Relaxed surfaces of CoZr2N2Se2 (R-3m)

Miller indices refer to the conventional cell with roughly a = 3.7 Å, c = 28.5 Å. A slab's termination, or an adsorbate's site, needn't be the most stable one. Unless it was free, the lattice is the bulk crystal's, which may come from another functional.

A (0001) slab (8 Co, 16 N, 16 Se and 16 Zr atoms), relaxed in r2SCAN with the first 36 atoms held:
56
Lattice="6.3501 0 0 0 7.3384 0 0 0 34.1283" pbc="T T F"
Zr 4.205 0 12.445
Zr 1.03 1.835 12.445
Zr 4.205 3.669 12.445
Zr 1.03 5.504 12.445
N 6.321 0 12.862
N 3.146 1.835 12.862
N 6.321 3.669 12.862
N 3.146 5.504 12.862
N 4.203 0 14.608
N 1.028 1.835 14.608
N 4.203 3.669 14.608
N 1.028 5.504 14.608
Zr 6.319 0 15.025
Zr 3.144 1.835 15.025
Zr 6.319 3.669 15.025
Zr 3.144 5.504 15.025
Se 2.096 0 17.064
Se 5.271 1.835 17.064
Se 2.096 3.669 17.064
Se 5.271 5.504 17.064
Co 6.315 0 18.517
Co 3.14 1.835 18.517
Co 6.315 3.669 18.517
Co 3.14 5.504 18.517
Se 4.184 0 19.97
Se 1.008 1.835 19.97
Se 4.184 3.669 19.97
Se 1.008 5.504 19.97
Zr 6.31 0 22.009
Zr 3.135 1.835 22.009
Zr 6.31 3.669 22.009
Zr 3.135 5.504 22.009
N 2.076 0 22.426
N 5.251 1.835 22.426
N 2.076 3.669 22.426
N 5.251 5.504 22.426
Se 3.044 5.628 7.772
Se 6.219 7.208 7.771
Co 1.015 5.623 9.161
Co 4.19 7.214 9.161
Co 0.803 1.492 9.261
Co 3.979 4.007 9.262
Se 5.038 1.923 10.197
Se 1.864 3.576 10.197
Se 5.331 5.506 10.497
Se 2.155 7.332 10.497
N 3.218 1.765 24.159
N 0.043 3.739 24.159
N 3.061 5.594 24.254
N 6.236 7.249 24.254
Zr 2.018 0.062 24.522
Zr 5.194 5.443 24.521
Zr 5.366 1.972 24.668
Zr 2.191 3.533 24.668
Se 1.056 1.765 26.471
Se 4.231 3.74 26.471

A (0001) slab (8 Co, 16 N, 16 Se and 16 Zr atoms), relaxed in r2SCAN:
56
Lattice="6.3501 0 0 0 7.3384 0 0 0 34.1283" pbc="T T F"
Co 0.032 0.07 8.181
Co 3.206 5.433 8.18
Se 4.16 0.12 8.705
Se 0.984 5.382 8.705
Se 1.106 1.91 8.976
Se 4.281 3.594 8.977
Zr 0.012 0.019 11.024
Zr 3.147 1.848 10.952
Zr 6.322 3.656 10.953
Zr 3.187 5.485 11.024
N 5.258 1.809 11.404
N 2.083 3.695 11.404
N 5.311 5.539 11.393
N 2.136 7.303 11.393
N 3.142 1.844 13.143
N 6.317 3.659 13.144
N 0.018 0.019 13.174
N 3.193 5.485 13.175
Zr 2.125 0 13.574
Zr 5.265 1.839 13.567
Zr 2.09 3.664 13.567
Zr 5.3 5.504 13.574
Se 4.236 0.005 15.602
Se 1.06 1.841 15.622
Se 4.236 3.662 15.622
Se 1.061 5.499 15.602
Co 2.103 0 17.061
Co 5.281 1.835 17.069
Co 2.107 3.669 17.067
Co 5.278 5.504 17.06
Se 3.149 1.83 18.526
Se 6.324 3.675 18.526
Se 3.15 5.51 18.506
Se 6.324 7.331 18.506
Zr 5.259 1.834 20.554
Zr 2.084 3.669 20.554
Zr 5.295 5.509 20.562
Zr 2.119 7.333 20.562
N 1.017 1.816 20.953
N 4.192 3.688 20.954
N 1.068 5.513 20.985
N 4.243 7.328 20.985
N 2.126 0.025 22.724
N 5.249 1.87 22.735
N 2.074 3.634 22.736
N 5.301 5.478 22.724
Zr 1.023 1.816 23.104
Zr 4.198 3.688 23.104
Zr 1.062 5.517 23.176
Zr 4.237 7.325 23.175
Se 3.104 5.58 25.152
Se 6.279 7.263 25.152
Se 3.226 1.713 25.423
Se 0.05 3.789 25.423
Co 1.004 1.764 25.948
Co 4.177 3.739 25.947

A (0001) slab (4 Co, 8 N, 8 Se and 8 Zr atoms), relaxed in r2SCAN with the first 14 atoms held:
28
Lattice="3.6692 0 0 0 6.3501 0 0 0 32.089" pbc="T T F"
Zr 1.835 1.03 12.445
Zr 0 4.205 12.445
N 1.835 3.146 12.862
N 0 6.321 12.862
N 1.835 1.028 14.608
N 0 4.203 14.608
Zr 1.835 3.144 15.025
Zr 0 6.319 15.025
Se 0 2.096 17.064
Se 1.835 5.271 17.064
Co 1.835 3.14 18.517
Co 0 6.315 18.517
Se 1.835 1.008 19.97
Se 0 4.184 19.97
Se 1.835 3.147 7.975
Se 0 6.322 7.975
Co 1.835 1.03 9.189
Co 0 4.205 9.189
Se 0 2.088 10.384
Se 1.835 5.263 10.384
Zr 1.835 3.129 21.755
Zr 0 6.304 21.755
N 0 2.071 22.435
N 1.835 5.246 22.435
Zr 0 2.069 24.454
Zr 1.835 5.244 24.454
N 1.835 3.133 24.658
N 0 6.308 24.658

A (10-14) slab (8 Co, 16 N, 16 Se and 16 Zr atoms), relaxed in r2SCAN:
56
Lattice="7.3384 0 0 0 10.4639 0 0 0 26.608" pbc="T T F"
Se 1.835 3.88 8.08
N 0.012 7.591 8.297
N 3.657 7.591 8.297
Se 5.504 3.589 8.615
Se 3.737 0.301 8.91
Se 7.271 0.301 8.91
Co 1.835 1.653 8.927
Zr 1.835 8.409 8.998
Zr 5.504 8.357 8.981
Zr 0.03 5.747 9.178
Zr 3.639 5.747 9.178
N 1.835 6.502 9.995
N 5.504 6.486 9.967
Co 3.91 2.545 10.2
Co 7.098 2.545 10.2
N 5.504 8.967 11.047
N 1.835 8.981 11.077
Se 1.835 1.743 11.669
Se 3.68 4.688 11.791
Se 7.327 4.688 11.791
Zr 3.676 9.802 11.768
Zr 7.332 9.802 11.768
Se 5.504 1.669 11.892
Zr 1.835 7.028 12.027
Zr 5.504 7.012 11.998
N 3.686 7.836 12.769
N 7.321 7.836 12.769
Co 1.835 3.866 13.272
Co 5.504 3.863 13.336
N 0.017 10.357 13.839
N 3.652 10.357 13.839
Zr 1.835 0.717 14.61
Zr 5.504 0.7 14.581
Se 1.835 6.059 14.716
Se 0.011 3.04 14.817
Se 3.658 3.04 14.817
Zr 0.007 8.39 14.84
Zr 3.662 8.39 14.84
Se 5.504 5.985 14.939
N 5.504 9.212 15.531
N 1.835 9.226 15.561
Co 0.241 5.184 16.408
Co 3.428 5.184 16.408
N 1.835 1.243 16.641
N 5.504 1.226 16.613
Zr 3.699 1.982 17.43
Zr 7.308 1.982 17.43
Zr 1.835 9.836 17.627
Zr 5.504 9.783 17.61
Co 5.504 6.076 17.681
Se 0.067 7.428 17.698
Se 3.602 7.428 17.698
Se 1.835 4.14 17.993
N 3.681 0.138 18.311
N 7.326 0.138 18.311
Se 5.504 3.848 18.528

A (10-11) slab (8 Co, 16 N, 16 Se and 16 Zr atoms), relaxed in r2SCAN:
56
Lattice="7.3339 0 0 1.8225 9.6219 0 0 0 26.9113" pbc="T T F"
Se 3.651 1.812 7.319
Se 7.318 1.812 7.319
N 1.821 5.688 8.178
N 5.488 5.688 8.178
Zr 1.82 3.674 8.526
Zr 5.487 3.674 8.526
Co 1.817 0.612 8.652
Co 5.484 0.612 8.652
Zr 3.654 6.259 9.07
Zr 7.321 6.259 9.07
N 3.654 4.175 9.507
N 7.321 4.175 9.507
Se 1.828 8.621 9.594
Se 5.495 8.621 9.594
Se 1.827 1.932 10.769
Se 5.494 1.932 10.769
N 3.656 6.274 11.235
N 7.323 6.274 11.235
Zr 3.655 4.118 11.605
Zr 7.322 4.118 11.605
Co 3.647 0.495 11.725
Co 7.314 0.495 11.725
Zr 1.821 6.82 12.205
Zr 5.488 6.82 12.205
N 1.822 4.681 12.553
N 5.489 4.681 12.553
Se 3.654 8.974 13.014
Se 7.321 8.974 13.014
Se 3.658 2.387 13.897
Se 7.325 2.387 13.897
N 1.823 6.679 14.359
N 5.489 6.679 14.359
Zr 1.824 4.541 14.706
Zr 5.491 4.541 14.706
Co 1.842 1.244 15.187
Co 5.509 1.244 15.187
Zr 3.656 7.242 15.306
Zr 7.323 7.242 15.306
N 3.656 5.086 15.676
N 7.323 5.086 15.676
Se 1.818 9.428 16.143
Se 5.485 9.428 16.143
Se 1.816 2.74 17.318
Se 5.483 2.74 17.318
N 3.658 7.186 17.404
N 7.325 7.186 17.404
Zr 3.657 5.101 17.841
Zr 7.324 5.101 17.841
Co 3.673 1.127 18.259
Co 7.34 1.127 18.259
Zr 1.824 7.687 18.385
Zr 5.491 7.687 18.385
N 1.824 5.672 18.733
N 5.491 5.672 18.733
Se 3.661 9.548 19.592
Se 7.327 9.548 19.592

A (10-17) slab (10 Co, 20 N, 20 Se and 20 Zr atoms), relaxed in r2SCAN:
70
Lattice="7.3339 0 0 -1.849 12.097 0 0 0 26.9536" pbc="T T F"
N 1.821 6.382 7.708
N 5.488 6.382 7.708
Se 1.822 9.576 7.689
Se 5.489 9.576 7.689
Zr -0.013 7.367 8.203
Zr 3.654 7.367 8.203
Co 1.827 11.812 8.637
Co 5.494 11.812 8.637
Se -0.013 2.426 8.825
Se 3.654 2.426 8.825
Zr 1.819 4.786 8.951
Zr 5.486 4.786 8.951
N -0.013 5.642 9.587
N 3.654 5.642 9.587
N -0.013 8.307 10.135
N 3.654 8.307 10.135
Se -0.013 11.62 10.126
Se 3.654 11.62 10.126
Zr 1.821 9.258 10.614
Zr 5.488 9.258 10.614
Co 1.829 2.006 10.721
Co 5.496 2.006 10.72
Zr -0.012 6.608 11.475
Zr 3.655 6.608 11.475
Se 1.828 4.333 11.783
Se 5.495 4.333 11.783
N 1.82 7.583 12.023
N 5.487 7.583 12.023
Se 0.015 1.46 12.531
Se 3.682 1.46 12.531
N 1.821 10.294 12.509
N 5.488 10.294 12.509
Zr -0.012 11.281 13.067
Zr 3.655 11.281 13.067
Co -0.005 3.891 13.477
Co 3.662 3.891 13.477
Zr 1.821 8.597 13.887
Zr 5.488 8.597 13.887
Se -0.024 6.321 14.422
Se 3.643 6.321 14.422
N -0.012 9.584 14.445
N 3.655 9.584 14.444
N 1.838 0.198 14.931
N 5.505 0.198 14.931
Se 1.83 3.448 15.171
Se 5.497 3.448 15.171
Zr 0.003 1.173 15.479
Zr 3.67 1.173 15.479
Co 1.829 5.776 16.233
Co 5.496 5.776 16.233
Zr -0.012 10.62 16.34
Zr 3.655 10.62 16.339
Se 1.822 8.258 16.828
Se 5.489 8.258 16.828
N 1.822 11.571 16.818
N 5.489 11.571 16.818
N 0.004 2.139 17.366
N 3.671 2.139 17.366
Zr 1.839 2.995 18.003
Zr 5.506 2.995 18.003
Se 0.004 5.355 18.129
Se 3.671 5.355 18.129
Co -0.018 8.066 18.316
Co 3.649 8.066 18.316
Zr 0.004 0.414 18.75
Zr 3.671 0.414 18.75
N 1.837 1.399 19.246
N 5.504 1.399 19.246
Se -0.013 10.302 19.265
Se 3.654 10.302 19.265
